Relaxed point defects in Hg7SnP4Br6 (P213)

Each is one defect in a periodic cell, named by the atoms that it adds and removes. Nearby atoms may have rearranged, and its site needn't be the most stable one. Unless it was free, the lattice is the bulk crystal's, which may come from another functional.

One Br vacancy (Br23Hg28P16Sn4, atomic moments summing to 0.5 μB), relaxed in r2SCAN+rVV10:
71
Lattice="12.5343 0 0 0 12.5343 0 0 0 12.5343" pbc="T T T"
Hg 9.497 11.677 0.075
Br 9.595 8.547 0.193
P 12.192 5.869 0.372
Hg 0.578 0.473 0.456
Br 10.033 2.394 0.697
Hg 4.062 1.217 0.939
P 5.424 7.167 0.882
Hg 6.321 9.415 0.884
P 7.187 11.691 0.871
Hg 1 3.983 1.149
P 1.91 1.862 1.872
Hg 11.348 7.191 2.244
Br 6.017 3.056 2.27
Br 0.669 9.937 2.323
Br 8.647 5.557 2.491
Br 2.285 5.973 3.041
Hg 5.388 6.23 3.11
Sn 3.232 9.253 3.072
Br 10.228 12.212 3.184
Hg 7.112 12.506 3.166
Sn 9.261 3.012 3.263
Br 3.811 11.816 3.737
Br 11.814 3.806 3.822
Hg 1.112 0.959 3.999
Br 6.517 9.316 3.995
P 10.647 8.119 4.371
Hg 11.516 10.297 5.015
Hg 8.506 7.453 5.28
P 7.034 0.86 5.413
Hg 6.18 3.119 5.402
P 5.39 5.418 5.404
Br 2.412 8.67 5.645
Hg 12.016 6.733 5.751
P 0.366 12.107 5.886
Br 2.989 2.216 6.094
Hg 3.103 5.398 6.215
Hg 9.267 0.85 6.343
Br 9.283 4.036 6.502
P 6.642 6.688 6.649
Hg 5.557 12.06 6.747
Br 8.736 10.144 6.942
P 11.589 0.853 7.056
Hg 12.462 3.116 7.06
P 0.864 5.348 7.119
Hg 5.318 8.575 7.474
Hg 1.837 11.082 7.71
P 4.286 10.641 8.2
Hg 7.501 5.343 8.501
Br 5.628 2.581 8.657
Br 10.329 7.132 8.774
Sn 3.062 3.295 9.273
Br 3.995 6.577 9.304
Hg 11.774 12.499 9.328
Hg 0.866 6.167 9.394
Br 8.555 0.237 9.51
Sn 9.466 9.656 9.525
Br 2.505 0.787 10.132
Br 7.014 8.756 10.146
Br 12.309 3.242 10.233
Hg 5.15 11.574 10.258
P 8.184 4.43 10.64
Hg 7.291 2.27 11.321
Hg 10.328 5.073 11.551
P 0.913 7.114 11.638
P 11.714 11.649 11.608
Hg 0.044 9.392 11.703
Br 3.803 3.938 11.843
Hg 6.807 5.791 12.04
P 5.941 0.399 12.133
Br 3.289 10.275 12.299
Hg 3.204 7.15 12.464

One Br vacancy (Br23Hg28P16Sn4, charge +2, atomic moments summing to 0.8 μB), relaxed in r2SCAN+rVV10:
71
Lattice="12.5343 0 0 0 12.5343 0 0 0 12.5343" pbc="T T T"
Hg 9.445 11.654 0.038
Br 9.577 8.52 0.167
P 12.193 5.881 0.349
Hg 0.564 0.49 0.501
Br 10.106 2.449 0.656
P 5.418 7.12 0.859
Hg 6.317 9.363 0.877
P 7.174 11.638 0.904
Hg 4.044 1.144 0.963
Hg 1.033 4.01 1.128
P 1.93 1.879 1.891
Hg 11.41 7.227 2.235
Br 6.498 2.879 2.269
Br 0.599 10.05 2.335
Br 8.751 5.593 2.391
Br 2.256 6.039 3.009
Sn 9.359 3.106 3.139
Hg 5.368 6.222 3.102
Sn 3.173 9.27 3.072
Hg 7.115 12.419 3.214
Br 10.253 0.143 3.367
Br 11.868 3.804 3.776
Br 3.787 11.81 3.879
Hg 1.199 0.967 4.021
Br 6.396 9.248 4.006
P 10.628 8.147 4.345
Hg 11.549 10.28 5.045
Hg 8.476 7.486 5.259
Hg 6.147 3.042 5.432
P 5.358 5.349 5.372
P 7.064 0.802 5.453
Hg 11.988 6.753 5.741
Br 2.319 8.668 5.654
P 0.331 12.155 5.892
Br 9.13 4.013 6.018
Br 2.941 2.193 6.155
Hg 3.086 5.403 6.218
Hg 9.303 0.835 6.361
P 6.615 6.637 6.6
Hg 5.716 11.952 6.843
Br 8.764 10.128 6.937
P 11.609 0.882 7.148
Hg 12.495 3.139 7.107
P 0.847 5.382 7.122
Hg 2.291 11.46 7.172
Hg 5.229 8.477 7.438
P 4.303 10.591 8.222
Hg 7.416 5.324 8.492
Br 5.599 2.502 8.677
Br 10.258 7.036 8.706
Sn 3.067 3.258 9.343
Br 4.048 6.446 9.297
Hg 0.88 6.213 9.389
Hg 11.649 0.143 9.463
Br 8.537 0.193 9.536
Sn 9.453 9.55 9.532
Br 2.438 0.694 10.097
Br 6.968 8.75 10.093
Br 12.271 3.181 10.253
Hg 5.044 11.558 10.338
P 8.181 4.391 10.596
Hg 7.269 2.249 11.316
Hg 10.3 5.134 11.523
P 0.905 7.147 11.633
Hg 0.02 9.413 11.714
P 11.69 11.671 11.657
Br 3.864 3.863 11.912
Hg 6.789 5.751 11.996
P 5.938 0.375 12.175
Br 3.286 10.308 12.429
Hg 3.188 7.148 12.474

Au in place of one Hg atom (AuBr24Hg27P16Sn4, charge +1), relaxed in r2SCAN+rVV10:
72
Lattice="12.5343 0 0 0 12.5343 0 0 0 12.5343" pbc="T T T"
Br 9.522 8.457 0.055
Hg 9.5 11.645 0.067
P 12.201 5.885 0.361
Hg 0.516 0.576 0.47
Br 10.05 2.39 0.705
Hg 6.341 9.376 0.829
P 5.435 7.126 0.88
P 7.189 11.662 0.857
Hg 4.052 1.203 0.968
Hg 1.036 4.047 1.206
Br 0.326 9.736 1.6
P 1.908 1.891 1.894
Hg 11.303 7.151 2.236
Br 6.025 3.032 2.277
Br 8.651 5.553 2.496
Hg 7.156 -0.001 3.124
Br 2.297 6.002 3.077
Hg 5.407 6.136 3.087
Sn 3.477 9.252 3.15
Br 10.287 12.204 3.214
Sn 9.28 3.011 3.263
Br 3.771 11.856 3.779
Br 11.847 3.747 3.87
Hg 1.143 0.966 4.011
Br 6.157 9.247 4.083
P 10.628 8.099 4.367
Hg 11.452 10.276 5.081
P 7.121 0.872 5.376
Hg 6.217 3.106 5.427
P 5.374 5.378 5.402
Hg 8.521 7.402 5.356
Br 2.344 8.714 5.6
Hg 12.005 6.728 5.766
P 0.315 12.136 5.891
Br 2.973 2.2 6.06
Hg 3.089 5.38 6.219
Hg 9.345 0.879 6.299
Br 9.267 4.07 6.442
P 6.603 6.657 6.66
Hg 5.771 12.029 6.769
Br 8.86 10.188 6.902
P 11.62 0.904 7.122
Hg 12.492 3.167 7.101
P 0.869 5.397 7.169
Hg 2.28 11.493 7.185
Hg 5.24 8.524 7.469
P 4.357 10.685 8.148
Hg 7.466 5.31 8.512
Br 5.57 2.536 8.668
Br 10.157 7.043 8.735
Br 0.45 9.54 9.204
Sn 3.013 3.258 9.286
Br 3.995 6.536 9.312
Hg 11.606 0.15 9.434
Hg 0.911 6.273 9.426
Br 8.535 0.274 9.472
Sn 9.456 9.536 9.614
Br 2.418 0.695 10.036
Br 6.905 8.802 10.095
Br 12.256 3.141 10.253
Hg 5.073 11.601 10.285
P 8.193 4.398 10.637
Hg 7.284 2.26 11.338
Hg 10.345 5.06 11.536
P 11.721 11.686 11.631
P 0.912 7.195 11.685
Au 0.163 9.496 11.661
Br 3.767 3.877 11.846
Hg 6.812 5.763 12.026
P 5.93 0.397 12.148
Br 3.462 10.292 12.419
Hg 3.197 7.158 12.502

Au in place of one Hg atom (AuBr24Hg27P16Sn4, charge +3), loosely relaxed in r2SCAN+rVV10:
72
Lattice="12.5343 0 0 0 12.5343 0 0 0 12.5343" pbc="T T T"
Hg 3.078 7.111 0.009
Hg 9.444 11.756 0.052
P 12.185 5.799 0.379
Hg 0.531 0.466 0.561
Br 10.145 2.346 0.587
P 5.349 7.135 0.825
Hg 6.306 9.345 0.946
P 7.21 11.597 0.986
Hg 4.065 1.081 1.107
Hg 1.014 3.974 1.247
P 1.914 1.843 1.954
Br 6.055 3.003 2.249
Br 8.677 5.642 2.288
Hg 11.429 7.137 2.302
Br 0.728 10.202 2.5
Br 2.234 6.159 2.957
Hg 5.374 6.235 3.073
Sn 3.269 9.406 3.084
Sn 9.312 3.051 3.162
Hg 7.175 12.489 3.243
Br 10.326 12.51 3.322
Br 11.853 3.812 3.838
Br 3.897 11.953 3.931
Hg 1.082 0.917 4.034
Br 6.36 9.245 4.028
P 10.531 8.281 4.253
Hg 11.525 10.361 5.078
Hg 8.454 7.435 5.232
P 5.285 5.39 5.347
Hg 6.213 3.146 5.361
P 7.109 0.909 5.453
Br 2.545 8.719 5.575
Hg 11.869 6.93 5.702
P 0.356 12.204 5.988
Hg 2.949 5.496 6.099
Hg 9.342 0.882 6.372
Br 9.218 4.038 6.354
P 6.598 6.591 6.615
Br 8.596 10.157 6.799
Hg 5.731 12.023 6.786
Br 2.802 2.382 6.939
Hg 12.329 3.296 7.097
P 0.708 5.555 7.051
P 11.616 0.947 7.221
Hg 2.225 11.31 7.322
Hg 5.384 8.554 7.377
P 4.401 10.613 8.206
Br 0.066 9.539 8.411
Hg 7.503 5.253 8.474
Br 10.038 6.958 8.654
Br 5.657 2.363 8.83
Br 3.905 5.627 9.102
Hg 0.725 6.496 9.297
Sn 9.518 9.595 9.291
Sn 3.23 3.083 9.496
Hg 11.679 12.506 9.452
Br 8.475 0.179 9.569
Br 2.609 0.659 10.196
Br 0.677 3.48 10.218
Br 6.995 8.744 10.235
Hg 5.352 11.518 10.267
P 8.149 4.346 10.65
Hg 7.267 2.224 11.507
Br 2.353 10.132 11.529
Hg 10.23 5.081 11.653
P 0.815 7.15 11.663
P 11.689 11.625 11.707
Au 12.517 9.385 11.786
Br 3.943 3.72 11.944
Hg 6.756 5.774 11.982
P 5.932 0.283 12.261
Br 10.21 8.592 12.29

Au in place of one Hg atom (AuBr24Hg27P16Sn4, atomic moments summing to 0.8 μB), relaxed in r2SCAN+rVV10:
72
Lattice="12.5343 0 0 0 12.5343 0 0 0 12.5343" pbc="T T T"
Hg 9.406 11.73 0.007
Br 9.765 8.569 0.178
P 12.175 5.829 0.373
Hg 0.488 0.354 0.486
Br 9.981 2.377 0.705
P 5.326 7.172 0.859
Hg 6.229 9.423 0.873
P 7.13 11.69 0.866
Hg 3.995 1.189 0.958
Hg 0.977 3.951 1.157
P 1.831 1.794 1.85
Br 5.958 3.055 2.268
Hg 11.425 7.129 2.289
Br 0.68 9.968 2.348
Br 8.626 5.599 2.47
Br 2.248 5.967 3.042
Sn 3.209 9.251 3.032
Hg 5.36 6.242 3.093
Hg 7.126 12.516 3.149
Br 10.275 12.264 3.244
Sn 9.253 3.047 3.256
Br 11.819 3.748 3.848
Br 3.861 11.8 3.776
Hg 1.227 0.929 4.032
Br 6.557 9.304 3.972
P 10.694 8.105 4.383
Hg 11.574 10.276 5.021
Hg 8.528 7.466 5.262
P 7.151 0.91 5.379
Hg 6.22 3.138 5.385
P 5.396 5.424 5.387
Br 2.449 8.654 5.612
Hg 12.042 6.736 5.801
P 0.387 12.121 5.905
Br 3.044 2.246 5.99
Hg 3.124 5.4 6.243
Hg 9.39 0.881 6.282
Br 9.326 4.029 6.526
P 6.668 6.67 6.629
Hg 5.799 12.062 6.769
Br 8.822 10.167 6.899
P 11.665 0.863 7.131
Hg 12.504 3.141 7.123
P 0.896 5.367 7.172
Hg 2.288 11.369 7.235
Hg 5.325 8.526 7.475
P 4.428 10.676 8.145
Hg 7.494 5.321 8.495
Br 5.553 2.557 8.658
Br 10.181 7.022 8.738
Br 0.575 9.507 8.939
Sn 2.998 3.261 9.292
Br 4.047 6.532 9.305
Br 8.475 0.282 9.449
Hg 0.895 6.253 9.422
Hg 11.623 0.115 9.453
Sn 9.534 9.572 9.489
Br 2.401 0.701 10.019
Br 7.013 8.807 10.165
Br 12.191 3.146 10.259
Hg 5.068 11.584 10.297
P 8.123 4.43 10.66
Hg 7.225 2.275 11.324
Hg 10.27 5.059 11.594
Au 12.338 9.321 11.569
P 11.625 11.566 11.607
P 0.787 7.179 11.656
Br 3.725 3.895 11.847
Hg 6.704 5.795 12.014
P 5.879 0.413 12.151
Br 3.308 10.319 12.357
Hg 3.071 7.211 12.487

Au in place of one Hg atom (AuBr24Hg27P16Sn4, charge +2, atomic moments summing to 0.8 μB), loosely relaxed in r2SCAN+rVV10:
72
Lattice="12.5343 0 0 0 12.5343 0 0 0 12.5343" pbc="T T T"
Hg 9.449 11.785 0.102
P 12.144 5.818 0.396
Hg 0.554 0.497 0.613
Br 10.028 2.357 0.694
P 5.356 7.151 0.847
P 7.164 11.64 0.943
Hg 4.061 1.238 1.046
Hg 6.282 9.376 0.967
Hg 1.013 4.008 1.219
P 1.928 1.903 1.968
Br 6.079 3.034 2.221
Hg 11.473 7.123 2.339
Br 8.651 5.656 2.417
Br 0.758 10.103 2.48
Br 2.218 6.131 3.037
Hg 5.37 6.235 3.093
Sn 3.26 9.274 3.113
Hg 7.157 12.511 3.211
Sn 9.283 3.083 3.263
Br 10.298 12.386 3.333
Br 3.918 11.845 3.822
Br 11.841 3.819 3.854
Br 6.554 9.25 3.968
Hg 1.244 0.999 4.113
P 10.673 8.16 4.374
Hg 11.594 10.312 5.058
Hg 8.542 7.347 5.246
P 7.156 0.897 5.438
Hg 6.199 3.11 5.394
P 5.361 5.387 5.372
Br 2.557 8.683 5.643
Hg 12.039 6.796 5.788
P 0.383 12.175 5.956
Br 3.063 2.258 6.11
Hg 3.097 5.411 6.245
Hg 9.408 0.906 6.327
Br 9.315 4.027 6.471
P 6.65 6.612 6.62
Br 8.646 10.121 6.782
Hg 5.747 12.042 6.771
P 11.671 0.902 7.224
Hg 12.495 3.188 7.163
P 0.871 5.426 7.177
Hg 2.28 11.422 7.292
Hg 5.325 8.487 7.472
P 4.408 10.634 8.179
Hg 7.423 5.219 8.484
Br 12.291 9.656 8.48
Br 10.037 6.952 8.639
Br 5.651 2.437 8.697
Sn 9.504 9.521 9.181
Sn 3.096 3.305 9.266
Hg 0.845 6.305 9.428
Br 4.032 6.57 9.353
Hg 11.755 0.097 9.537
Br 8.535 12.345 9.615
Br 2.458 0.769 9.991
Br 7.12 8.758 10.201
Hg 5.189 11.632 10.239
Br 12.351 3.267 10.296
P 8.125 4.353 10.651
Hg 7.182 2.258 11.434
Hg 10.278 4.969 11.59
Br 2.367 10.158 11.556
P 0.813 7.151 11.708
Au 0.004 9.409 11.776
P 11.708 11.661 11.768
Br 3.803 3.887 11.87
Hg 6.729 5.759 11.999
Br 10.201 8.63 12.12
P 5.885 0.333 12.215
Hg 3.113 7.093 12.492

Au in place of one Hg atom (AuBr24Hg27P16Sn4, charge -1), relaxed in r2SCAN+rVV10:
72
Lattice="12.5343 0 0 0 12.5343 0 0 0 12.5343" pbc="T T T"
Hg 9.432 11.669 0.015
P 12.162 5.92 0.356
Br 9.295 8.469 0.39
Hg 0.464 0.419 0.45
Br 9.999 2.395 0.707
Hg 3.992 1.188 0.942
P 5.344 7.171 0.869
Hg 6.358 9.373 0.889
P 7.147 11.683 0.871
Hg 0.933 4.016 1.161
P 1.826 1.85 1.809
Hg 11.325 7.266 2.213
Br 5.959 3.041 2.276
Br 0.741 10.045 2.454
Br 8.647 5.538 2.569
Sn 3.282 9.302 2.982
Br 2.263 5.953 3.057
Hg 5.372 6.227 3.094
Br 10.272 12.271 3.227
Hg 7.152 12.504 3.158
Sn 9.27 2.986 3.273
Br 3.905 11.848 3.756
Br 11.828 3.73 3.872
Hg 1.188 0.977 3.98
Br 6.588 9.333 4.011
P 10.681 8.152 4.383
Hg 11.587 10.284 5.101
Hg 8.537 7.49 5.301
P 7.153 0.883 5.4
Hg 6.228 3.119 5.394
P 5.409 5.412 5.39
Br 2.6 8.637 5.559
Hg 12.067 6.774 5.757
P 0.398 12.174 5.868
Br 3.058 2.276 5.964
Hg 3.12 5.398 6.217
Hg 9.389 0.864 6.327
Br 9.321 4.003 6.55
P 6.668 6.662 6.642
Hg 5.771 12.042 6.775
Br 8.853 10.132 7.013
P 11.68 0.869 7.149
Hg 12.495 3.16 7.146
P 0.89 5.392 7.151
Hg 2.24 11.311 7.229
Hg 5.329 8.526 7.481
P 4.392 10.66 8.155
Br 0.151 9.46 8.313
Hg 7.458 5.308 8.519
Br 5.559 2.549 8.654
Br 10.16 6.904 8.801
Sn 2.996 3.275 9.277
Br 4.041 6.527 9.298
Hg 11.653 0.011 9.442
Hg 0.886 6.303 9.399
Br 8.519 0.313 9.467
Sn 9.65 9.454 9.586
Br 2.406 0.706 9.992
Br 6.994 8.799 10.137
Br 12.26 3.212 10.28
Hg 5.077 11.554 10.306
P 8.131 4.415 10.674
Hg 7.238 2.261 11.337
Hg 10.28 5.094 11.577
P 0.823 7.232 11.631
Au 12.453 9.349 11.627
P 11.658 11.521 11.631
Br 3.734 3.886 11.83
Hg 6.736 5.794 12.041
P 5.891 0.396 12.154
Br 3.288 10.332 12.342
Hg 3.098 7.197 12.48

One Hg vacancy (Br24Hg27P16Sn4), relaxed in r2SCAN+rVV10:
71
Lattice="12.5343 0 0 0 12.5343 0 12.5343 12.5343 12.5343" pbc="T T T"
Hg 3.135 7.074 0.077
Hg 9.696 11.966 0.297
P 12.191 5.796 0.401
Br 9.79 8.829 0.379
Hg 3.38 0.535 0.485
Hg 13.019 3.38 0.535
Br 9.822 2.497 0.763
P 0.913 0.913 0.913
P 5.404 7.221 0.935
Hg 6.396 9.448 0.892
P 7.211 11.753 0.861
Br 6.044 3.036 2.31
Hg 11.49 7.08 2.365
Br 13.298 9.822 2.497
Br 8.704 5.652 2.582
Br 14.844 6.044 3.036
Hg 5.425 6.204 3.123
Sn 3.396 9.269 3.121
Hg 7.074 12.612 3.135
Br 10.183 12.157 3.341
Hg 13.07 13.019 3.38
Sn 9.269 15.655 3.396
Br 3.74 11.991 3.534
Br 11.991 16.069 3.74
Br 6.491 9.414 4.118
P 10.708 8.102 4.448
Hg 11.647 10.188 5.27
P 5.418 5.418 5.418
Hg 8.552 7.48 5.352
P 7.221 13.47 5.404
Hg 6.204 15.657 5.425
Br 15.116 8.704 5.652
P 12.936 12.191 5.796
Hg 12.032 6.712 5.86
Br 15.57 14.844 6.044
Hg 15.657 17.96 6.204
Hg 9.448 13.427 6.396
Br 9.414 16.652 6.491
P 6.678 6.678 6.678
Hg 18.394 12.032 6.712
Br 8.935 10.214 7.081
Hg 14.9 11.49 7.08
Hg 12.612 15.669 7.074
P 11.753 13.395 7.211
P 13.47 17.939 7.221
Hg 17.886 8.552 7.48
P 16.982 10.708 8.102
Hg 20.015 17.886 8.552
Br 18.186 15.116 8.704
Br 12.913 9.79 8.829
Br 10.214 19.616 8.935
Sn 15.655 15.93 9.269
Hg 13.427 18.931 9.448
Br 16.652 19.025 9.414
Sn 9.691 9.691 9.691
Hg 11.966 12.831 9.696
Br 21.363 12.913 9.79
Br 15.032 13.298 9.822
Hg 17.804 11.647 10.188
Br 12.157 15.876 10.183
Br 19.616 21.47 10.214
P 20.637 16.982 10.708
Hg 19.615 14.9 11.49
Hg 22.722 17.804 11.647
P 13.395 19.746 11.753
Br 16.069 16.275 11.991
Hg 19.247 18.394 12.032
Hg 12.831 22.23 11.966
P 12.121 12.121 12.121
P 18.33 12.936 12.191
Br 15.876 22.717 12.157
